Relaxed structures from a DFT study of these cases:
- H2O adsorbed on a full inhibitor layer of methoxytrimethylsilane (bound by SiMe3(OMe) + H* → SiC3H9* + CH4O; 2.5 per nm²) on amorphous HfO2 with 6.7 OH per nm²
- the reaction C3H9OSi* + H2O → C3H10OSi + OH* at a full inhibitor layer of methoxytrimethylsilane (bound by SiMe3(OMe) + H* → SiC3H9* + CH4O; 2.5 per nm²) on amorphous HfO2 with 6.7 OH per nm²
- the reaction C3H9Si* + H2O → C3H10OSi + H* at a full inhibitor layer of methoxytrimethylsilane (bound by SiMe3(OMe) + H* → SiC3H9* + CH4O; 2.5 per nm²) on amorphous HfO2 with 6.7 OH per nm²

They can include metastable forms and reference structures, such as a clean host or a free molecule. Learned potentials proposed many of the starting structures, and made any amorphous part.

A slab (C9H40Hf28O64Si3), relaxed in r2SCAN+rVV10 with the first 49 atoms held:
144
Lattice="11.0452 0 0 -0.3012 10.8186 0 0 0 32.5" pbc="T T F"
H 3.936 6.808 6
O 4.147 7.473 6.655
H 0.503 1.544 7.021
H 2.618 3.776 7.005
O 1.034 0.885 7.479
O 1.971 3.436 7.627
H 6.892 8.544 7.691
O 1.544 9.102 7.869
O 9.528 8.735 8.066
Hf 3.057 7.979 8.209
H 4.377 10.627 8.22
O 2.018 6.307 8.3
O 4.565 9.685 8.312
O 6.901 8.257 8.61
Hf -0.088 9.996 8.559
O 10.165 4.413 8.75
Hf 2.333 1.742 8.914
O 4.261 1.958 8.916
Hf 1.026 4.792 8.981
H 6.879 6.044 8.958
O 9.872 0.572 9.287
O 6.962 5.309 9.578
O 7.571 2.533 9.751
Hf 8.725 8.243 9.782
O 1.72 0.124 9.932
Hf 5.617 9.168 10.042
O 1.548 3.061 10.13
Hf 8.717 4.309 10.109
O 3.958 7.954 10.117
Hf 5.618 2.347 10.356
O 9.403 6.454 10.389
O 10.53 9.066 10.431
O 5.564 0.263 10.567
Hf 8.797 1.012 10.78
O 7.66 9.826 10.836
O 0.983 5.385 10.872
O 5.046 4.194 10.951
O 6.887 7.56 10.973
O 9.74 2.813 11.216
Hf 6.206 5.764 11.69
O 1.466 8.172 11.661
Hf 0.733 10.249 11.7
Hf -0.152 6.857 11.828
Hf 0.517 3.438 11.92
O 7.726 4.499 11.956
O 4.279 2.079 12.061
O 6.846 1.814 12.203
Hf 3.387 7.977 12.179
O 5.192 9.052 12.168
O 9.969 0.188 12.258
O 0.999 1.494 12.348
O 4.174 6.129 12.349
Hf 5.174 0.303 12.65
O 10.271 5.045 12.584
O 2.787 10.201 12.573
Hf 4.034 3.952 12.81
O 9.4 8.118 12.83
Hf 7.371 8.66 12.771
O 2.062 4.029 13.145
O 6.781 6.853 13.464
O 6.728 10.451 13.494
Hf 7.465 3.159 13.566
O 5.798 4.335 13.599
O 0.442 9.916 13.729
O 0.417 6.864 13.894
Hf 10.771 1.073 13.985
O -0.059 3.161 14.186
O 8.848 1.771 14.319
O 3.009 8.112 14.251
O 4.506 0.015 14.565
Hf 10.26 5.152 14.565
O 3.839 2.776 14.779
Hf 10.159 8.624 14.764
Hf 2.255 10.102 14.75
O 6.481 1.898 14.919
O 8.301 4.688 14.884
H 5.609 5.13 14.893
O 7.865 8.713 14.958
O 1.535 1.232 15.067
Hf 1.871 3.345 15.099
Hf 7.866 0.184 15.162
O 3.193 5.209 15.154
Hf 7.527 6.644 15.425
Hf 1.909 6.819 15.366
O 9.578 10.525 15.366
O 9.554 6.837 15.587
O 0.758 5.029 15.808
O 5.731 5.557 15.806
Hf 4.833 1.5 15.932
O 0.986 8.649 15.856
O 3.334 0.098 16.694
H 7.997 3.82 16.662
O 6.556 0.205 16.781
Hf 4.172 4.89 16.949
H 10.513 2.705 17.012
H 5.138 8.335 17.073
O 2.548 3.461 17.17
O 2.885 6.609 17.224
H 2.628 0.36 17.293
O 5.197 3.05 17.324
H 0.288 1.198 17.441
O 7.418 6.737 17.416
H 6.147 3.24 17.545
O 7.786 3.793 17.612
C 0.023 2.193 17.806
H 7.747 4.744 17.824
H 8.401 8.89 17.812
H 6.584 6.611 17.885
H 2.996 7.203 17.969
C 5.05 8.821 18.049
H 4.057 9.276 18.088
Si 6.305 10.183 18.225
Si 1.476 3.191 18.429
H 0.255 5.33 18.385
H 8.734 10.534 18.42
C 8.072 9.666 18.504
H 10.359 2.076 18.632
O 4.906 5.546 18.692
H 5.126 8.053 18.816
C 0.852 4.797 19.128
H 5.109 0.955 19.403
H 2.686 1.225 19.388
H 1.662 5.454 19.445
H 8.193 9.259 19.511
C 6.095 0.522 19.585
H 6.805 1.346 19.676
C 2.39 2.219 19.734
H 3.3 2.741 20.039
H 0.221 4.602 20
H 7.392 6.889 19.984
H 7.014 3.735 20.181
Si 5.312 5.53 20.286
H 6.058 0.004 20.548
H 1.769 2.083 20.623
H 5.434 3.055 20.55
C 6.092 3.902 20.745
C 6.563 6.865 20.695
H 6.129 7.865 20.741
H 3.266 6.733 21.038
H 3.075 4.992 21.262
C 3.787 5.817 21.329
H 6.981 6.65 21.683
H 6.345 3.889 21.808
H 4.067 5.923 22.381

A slab (C9H38Hf28O63Si3), relaxed in r2SCAN+rVV10 with the first 49 atoms held:
141
Lattice="11.0452 0 0 -0.3012 10.8186 0 0 0 32.5" pbc="T T F"
H 3.936 6.808 6
O 4.147 7.473 6.655
H 0.503 1.544 7.021
H 2.618 3.776 7.005
O 1.034 0.885 7.479
O 1.971 3.436 7.627
H 6.892 8.544 7.691
O 1.544 9.102 7.869
O 9.528 8.735 8.066
Hf 3.057 7.979 8.209
H 4.377 10.627 8.22
O 2.018 6.307 8.3
O 4.565 9.685 8.312
O 6.901 8.257 8.61
Hf -0.088 9.996 8.559
O 10.165 4.413 8.75
Hf 2.333 1.742 8.914
O 4.261 1.958 8.916
Hf 1.026 4.792 8.981
H 6.879 6.044 8.958
O 9.872 0.572 9.287
O 6.962 5.309 9.578
O 7.571 2.533 9.751
Hf 8.725 8.243 9.782
O 1.72 0.124 9.932
Hf 5.617 9.168 10.042
O 1.548 3.061 10.13
Hf 8.717 4.309 10.109
O 3.958 7.954 10.117
Hf 5.618 2.347 10.356
O 9.403 6.454 10.389
O 10.53 9.066 10.431
O 5.564 0.263 10.567
Hf 8.797 1.012 10.78
O 7.66 9.826 10.836
O 0.983 5.385 10.872
O 5.046 4.194 10.951
O 6.887 7.56 10.973
O 9.74 2.813 11.216
Hf 6.206 5.764 11.69
O 1.466 8.172 11.661
Hf 0.733 10.249 11.7
Hf -0.152 6.857 11.828
Hf 0.517 3.438 11.92
O 7.726 4.499 11.956
O 4.279 2.079 12.061
O 6.846 1.814 12.203
Hf 3.387 7.977 12.179
O 5.192 9.052 12.168
O 9.966 0.184 12.262
O 0.998 1.493 12.35
O 4.173 6.123 12.346
Hf 5.182 0.306 12.646
O 10.282 5.044 12.592
O 2.785 10.195 12.572
Hf 4.038 3.955 12.809
O 9.401 8.105 12.805
Hf 7.375 8.681 12.759
O 2.068 4.014 13.151
O 6.741 6.883 13.475
O 6.718 10.459 13.486
Hf 7.479 3.151 13.581
O 5.803 4.318 13.6
O 0.44 9.911 13.731
O 0.387 6.876 13.914
Hf 10.778 1.07 13.99
O -0.064 3.16 14.197
O 2.994 8.102 14.244
O 8.849 1.749 14.316
O 4.505 0.001 14.558
Hf 10.234 5.157 14.576
O 3.852 2.789 14.83
O 8.288 4.701 14.843
Hf 10.139 8.611 14.754
Hf 2.25 10.079 14.754
O 6.469 1.875 14.908
O 7.915 8.751 14.884
H 5.729 4.909 14.953
O 1.546 1.234 15.077
Hf 1.862 3.344 15.104
Hf 7.887 0.158 15.16
O 3.2 5.223 15.152
Hf 7.461 6.661 15.397
Hf 1.893 6.821 15.375
O 9.604 10.531 15.385
O 9.496 6.84 15.613
O 0.749 5.035 15.817
Hf 4.836 1.458 15.92
O 5.828 5.349 15.873
O 0.982 8.642 15.866
O 3.382 0 16.686
O 6.668 0.262 16.85
Hf 4.164 4.866 16.928
H 10.4 2.996 17.249
O 2.532 3.444 17.165
O 2.909 6.612 17.215
O 6.92 7.37 17.163
H 0.131 1.4 17.274
H 2.74 0.165 17.382
O 5.111 2.962 17.411
H 6.34 6.864 17.743
H 5.983 3.072 17.803
C -0.044 2.311 17.854
H 2.938 7.136 18.019
H 8.352 8.905 18.012
H 9.202 10.47 18.031
Si 6.762 10.745 18.436
Si 1.545 3.089 18.458
C 8.409 9.881 18.499
H 5.226 8.85 18.578
H 10.398 2.034 18.725
H 0.642 5.363 18.722
O 4.877 5.527 18.673
H 7.831 2.276 18.811
C 5.376 9.755 19.171
H 4.445 10.329 19.161
H 2.267 0.832 19.273
C 7.223 1.55 19.362
C 1.17 4.663 19.374
H 8.697 9.719 19.542
C 2.433 1.872 19.57
H 6.248 1.994 19.573
H 3.511 2.054 19.571
H 2.086 5.148 19.716
H 7.015 7.468 19.908
H 7.601 5.825 20.121
H 3.676 7.908 20.206
H 5.584 9.468 20.204
H 7.717 1.389 20.325
H 0.548 4.472 20.253
Si 5.131 5.861 20.256
C 6.856 6.546 20.469
H 2.078 1.958 20.6
C 3.853 7.078 20.893
H 5.736 3.571 21.034
H 2.895 6.592 21.093
H 3.993 3.84 21.155
C 4.971 4.309 21.285
H 7.06 6.75 21.524
H 4.191 7.517 21.836
H 5.082 4.547 22.347

A slab (C6H30Hf28O63Si2), relaxed in r2SCAN+rVV10 with the first 49 atoms held:
129
Lattice="11.0452 0 0 -0.3012 10.8186 0 0 0 32.5" pbc="T T F"
H 3.936 6.808 6
O 4.147 7.473 6.655
H 0.503 1.544 7.021
H 2.618 3.776 7.005
O 1.034 0.885 7.479
O 1.971 3.436 7.627
H 6.892 8.544 7.691
O 1.544 9.102 7.869
O 9.528 8.735 8.066
Hf 3.057 7.979 8.209
H 4.377 10.627 8.22
O 2.018 6.307 8.3
O 4.565 9.685 8.312
O 6.901 8.257 8.61
Hf -0.088 9.996 8.559
O 10.165 4.413 8.75
Hf 2.333 1.742 8.914
O 4.261 1.958 8.916
Hf 1.026 4.792 8.981
H 6.879 6.044 8.958
O 9.872 0.572 9.287
O 6.962 5.309 9.578
O 7.571 2.533 9.751
Hf 8.725 8.243 9.782
O 1.72 0.124 9.932
Hf 5.617 9.168 10.042
O 1.548 3.061 10.13
Hf 8.717 4.309 10.109
O 3.958 7.954 10.117
Hf 5.618 2.347 10.356
O 9.403 6.454 10.389
O 10.53 9.066 10.431
O 5.564 0.263 10.567
Hf 8.797 1.012 10.78
O 7.66 9.826 10.836
O 0.983 5.385 10.872
O 5.046 4.194 10.951
O 6.887 7.56 10.973
O 9.74 2.813 11.216
Hf 6.206 5.764 11.69
O 1.466 8.172 11.661
Hf 0.733 10.249 11.7
Hf -0.152 6.857 11.828
Hf 0.517 3.438 11.92
O 7.726 4.499 11.956
O 4.279 2.079 12.061
O 6.846 1.814 12.203
Hf 3.387 7.977 12.179
O 5.192 9.052 12.168
O 9.964 0.184 12.263
O 4.171 6.123 12.343
O 0.994 1.491 12.35
Hf 5.181 0.305 12.642
O 10.286 5.044 12.595
O 2.786 10.197 12.57
Hf 4.034 3.959 12.805
O 9.402 8.106 12.813
Hf 7.374 8.676 12.764
O 2.066 3.993 13.148
O 6.748 6.88 13.473
O 6.713 10.455 13.5
Hf 7.488 3.15 13.58
O 5.808 4.313 13.58
O 0.44 9.915 13.732
O 0.4 6.874 13.911
Hf 10.775 1.068 13.991
O -0.066 3.159 14.205
O 3 8.113 14.244
O 8.847 1.743 14.315
O 4.498 0.027 14.556
Hf 10.247 5.157 14.58
O 3.866 2.811 14.843
O 8.303 4.699 14.84
Hf 10.144 8.616 14.758
Hf 2.25 10.087 14.752
O 6.481 1.886 14.935
H 5.748 4.934 14.872
O 7.911 8.746 14.9
O 1.549 1.239 15.076
Hf 1.864 3.343 15.104
O 3.195 5.236 15.095
Hf 7.879 0.158 15.173
Hf 7.486 6.66 15.411
Hf 1.902 6.831 15.374
O 9.599 10.531 15.389
O 9.522 6.841 15.615
O 0.763 5.031 15.827
O 5.838 5.369 15.803
Hf 4.836 1.462 15.931
O 0.986 8.651 15.864
O 3.375 0.008 16.691
O 6.612 0.223 16.843
Hf 4.193 4.862 16.847
O 2.585 3.447 17.156
O 2.983 6.625 17.17
O 7.021 7.237 17.23
H 10.542 2.833 17.327
H 2.718 0.147 17.379
O 5.19 3.004 17.396
H 0.343 1.289 17.486
H 6.124 3.105 17.61
H 6.335 6.839 17.785
H 8.389 8.91 17.936
C 0.123 2.232 17.995
H 3.092 7.113 17.99
H 5.039 8.664 18.079
H 9.059 10.55 18.149
Si 6.587 10.535 18.416
Si 1.659 3.163 18.513
C 8.31 9.837 18.507
H 0.628 5.403 18.637
O 4.876 5.645 18.584
H 10.565 2.003 18.879
C 5.246 9.342 18.908
H 5.443 5.132 19.164
H 4.324 9.872 19.158
H 3.049 1.215 19.264
H 7.567 1.967 19.251
C 1.2 4.774 19.322
C 6.823 1.216 19.538
H 5.839 1.689 19.547
H 8.558 9.602 19.547
H 2.092 5.326 19.631
C 2.682 2.148 19.7
H 5.539 8.738 19.77
H 3.558 2.719 20.019
H 0.595 4.596 20.215
H 7.053 0.914 20.564
H 2.108 1.892 20.594

A slab (C6H30Hf28O63Si2), relaxed in r2SCAN+rVV10 with the first 49 atoms held:
129
Lattice="11.0452 0 0 -0.3012 10.8186 0 0 0 32.5" pbc="T T F"
H 3.936 6.808 6
O 4.146 7.474 6.655
H 0.503 1.544 7.021
H 2.618 3.776 7.005
O 1.034 0.885 7.479
O 1.971 3.436 7.627
H 6.892 8.544 7.691
O 1.544 9.102 7.87
O 9.528 8.735 8.066
Hf 3.057 7.979 8.209
H 4.377 10.627 8.22
O 2.018 6.307 8.3
O 4.565 9.685 8.312
O 6.901 8.256 8.61
Hf -0.088 9.996 8.558
O 10.165 4.413 8.75
Hf 2.333 1.742 8.914
O 4.261 1.958 8.916
Hf 1.026 4.792 8.981
H 6.879 6.044 8.958
O 9.872 0.572 9.287
O 6.962 5.309 9.578
O 7.57 2.533 9.751
Hf 8.725 8.243 9.782
O 1.72 0.124 9.932
Hf 5.617 9.168 10.042
O 1.548 3.061 10.13
Hf 8.717 4.309 10.109
O 3.958 7.954 10.117
Hf 5.618 2.347 10.356
O 9.403 6.454 10.39
O 10.53 9.066 10.431
O 5.564 0.263 10.567
Hf 8.797 1.012 10.78
O 7.66 9.826 10.836
O 0.983 5.385 10.872
O 5.046 4.194 10.951
O 6.887 7.56 10.973
O 9.74 2.813 11.216
Hf 6.206 5.764 11.69
O 1.466 8.172 11.661
Hf 0.732 10.249 11.7
Hf -0.152 6.857 11.828
Hf 0.517 3.438 11.92
O 7.726 4.499 11.956
O 4.279 2.08 12.061
O 6.846 1.814 12.203
Hf 3.387 7.977 12.179
O 5.192 9.052 12.168
O 9.967 0.186 12.261
O 4.169 6.123 12.345
O 0.996 1.494 12.353
Hf 5.183 0.306 12.645
O 10.281 5.042 12.587
O 2.785 10.199 12.571
Hf 4.033 3.957 12.804
O 9.399 8.11 12.814
Hf 7.372 8.67 12.765
O 2.065 4.007 13.154
O 6.747 6.874 13.469
O 6.719 10.453 13.497
Hf 7.481 3.152 13.582
O 5.801 4.311 13.589
O 0.439 9.916 13.732
O 0.4 6.874 13.899
Hf 10.774 1.07 13.991
O -0.066 3.159 14.202
O 3.001 8.114 14.243
O 8.846 1.746 14.316
O 4.5 0.02 14.558
Hf 10.244 5.154 14.57
O 3.857 2.804 14.847
O 8.297 4.704 14.839
Hf 10.143 8.617 14.757
Hf 2.251 10.089 14.75
O 6.482 1.876 14.931
H 5.713 4.964 14.892
O 7.899 8.735 14.913
O 1.543 1.238 15.081
Hf 1.862 3.347 15.111
O 3.195 5.236 15.131
Hf 7.875 0.159 15.171
Hf 7.496 6.648 15.411
Hf 1.895 6.826 15.359
O 9.592 10.528 15.386
O 9.531 6.839 15.601
O 0.754 5.037 15.816
O 5.812 5.403 15.815
Hf 4.839 1.466 15.932
O 0.984 8.647 15.862
O 3.368 0.018 16.696
O 6.592 0.196 16.837
Hf 4.181 4.882 16.89
O 2.535 3.488 17.168
O 2.934 6.641 17.191
H 10.5 2.797 17.295
O 7.12 7.155 17.278
H 2.69 0.207 17.351
O 5.123 2.989 17.398
H 0.335 1.277 17.48
H 6.528 6.628 17.83
H 5.935 3.088 17.904
C 0.087 2.219 17.977
H 2.932 7.224 17.952
H 5.139 8.498 17.998
H 8.394 8.914 17.951
H 9.004 10.572 18.21
Si 6.53 10.476 18.4
Si 1.596 3.188 18.508
C 8.27 9.828 18.534
H 0.528 5.413 18.592
O 4.952 5.517 18.618
C 5.223 9.211 18.82
H 10.523 1.985 18.856
H 4.253 9.691 18.975
H 4.79 6.287 19.164
H 2.997 1.268 19.297
H 7.374 1.907 19.326
C 1.078 4.79 19.301
C 6.657 1.114 19.564
H 5.652 1.54 19.557
H 8.496 9.581 19.576
C 2.619 2.203 19.719
H 1.945 5.354 19.654
H 5.497 8.67 19.73
H 3.486 2.788 20.036
H 0.433 4.602 20.163
H 6.867 0.794 20.589
H 2.038 1.954 20.611
